Relaxed surfaces of SrGeO3 (P212121)

Miller indices refer to the conventional cell with roughly a = 4.4 Å, b = 5.4 Å, c = 12.0 Å. A slab's termination, or an adsorbate's site, needn't be the most stable one. Unless it was free, the lattice is the bulk crystal's, which may come from another functional.

A (110) slab (20 Ge, 60 O and 20 Sr atoms), relaxed in r2SCAN with the first 40 atoms held:
100
Lattice="7.0549 0 0 0 12.3795 0 0 0 31.7614" pbc="T T F"
Ge 5.469 0.998 12.831
O 1.529 11.327 12.806
Sr 1.782 1.69 12.938
O 4.952 7.242 12.938
Sr 5.139 4.499 13.153
Ge 1.544 5.192 13.333
O 2.23 6.867 13.352
O 5.644 11.702 13.494
O 6.125 2.297 13.746
O 2.585 3.893 13.762
O 0.094 8.486 14.582
O 3.635 10.083 14.566
O 0.575 5.513 14.834
O 3.99 0.677 14.977
Ge 4.676 11.381 14.995
Sr 1.081 10.689 15.175
O 1.268 1.052 15.39
Sr 4.438 7.88 15.391
O 4.69 5.138 15.523
Ge 0.751 7.188 15.497
O 5.867 11.327 16.239
Ge 2.752 0.998 16.264
Sr 6.12 1.69 16.371
O 2.235 7.242 16.371
Sr 2.421 4.499 16.587
Ge 5.882 5.192 16.766
O 6.568 6.867 16.785
O 2.927 11.702 16.928
O 3.408 2.297 17.179
O 6.923 3.893 17.195
O 4.432 8.486 18.016
O 0.917 10.083 17.999
O 4.913 5.513 18.267
O 1.273 0.677 18.41
Ge 1.959 11.381 18.428
Sr 5.419 10.689 18.608
O 5.605 1.052 18.824
Sr 1.721 7.88 18.824
Ge 5.089 7.188 18.931
O 1.973 5.138 18.956
O 5.244 8.39 7.89
O 1.715 9.971 7.917
O 2.291 0.554 8.066
O 5.777 5.393 8.425
Sr 6.291 10.451 8.538
O 6.442 0.793 8.572
O 2.932 5.28 8.747
Sr 2.78 7.825 8.709
Ge 2.526 11.262 8.652
Ge 5.98 7.106 8.77
Ge 0.941 1.062 9.204
O 4.064 11.171 9.393
O 0.502 7.347 9.451
Sr 4.325 1.633 9.594
Sr 0.794 4.631 9.779
Ge 4.322 5.134 9.778
O 1.313 11.756 10.049
O 1.657 2.314 10.119
O 4.855 6.901 10.205
O 5.121 3.73 10.444
O 6.35 10.113 11.1
O 2.746 8.462 11.195
O 3.252 5.429 11.423
O 6.728 0.679 11.559
Ge 0.327 11.394 11.591
Sr 3.817 10.55 11.906
O 3.971 0.974 11.967
Ge 3.499 7.098 11.995
Sr 0.101 7.835 11.975
O 0.318 5.145 12.116
O 3.185 11.334 19.645
Ge 0.004 0.908 19.766
Sr 3.401 1.645 19.786
O 6.586 7.164 19.795
Sr 6.74 4.36 19.855
Ge 3.175 5.204 20.17
O 3.829 6.869 20.202
O 0.251 11.619 20.339
O 0.756 2.272 20.566
O 4.208 3.923 20.661
O 5.437 9.919 21.317
O 5.702 0.711 21.556
O 1.845 8.504 21.642
O 2.19 5.566 21.712
Sr 2.708 10.821 21.983
Ge 6.236 11.323 21.983
Sr 6.232 7.823 22.167
O 3.001 1.157 22.31
O 6.493 4.981 22.368
Ge 2.561 7.251 22.558
Ge 4.577 0.917 22.991
O 0.57 11.469 23.014
Sr 0.722 1.635 23.052
Ge 0.977 5.072 23.109
Sr 4.267 4.262 23.223
O 4.116 6.983 23.189
O 4.781 11.582 23.337
O 1.212 6.744 23.696
O 1.787 3.781 23.844
O 5.313 2.201 23.872
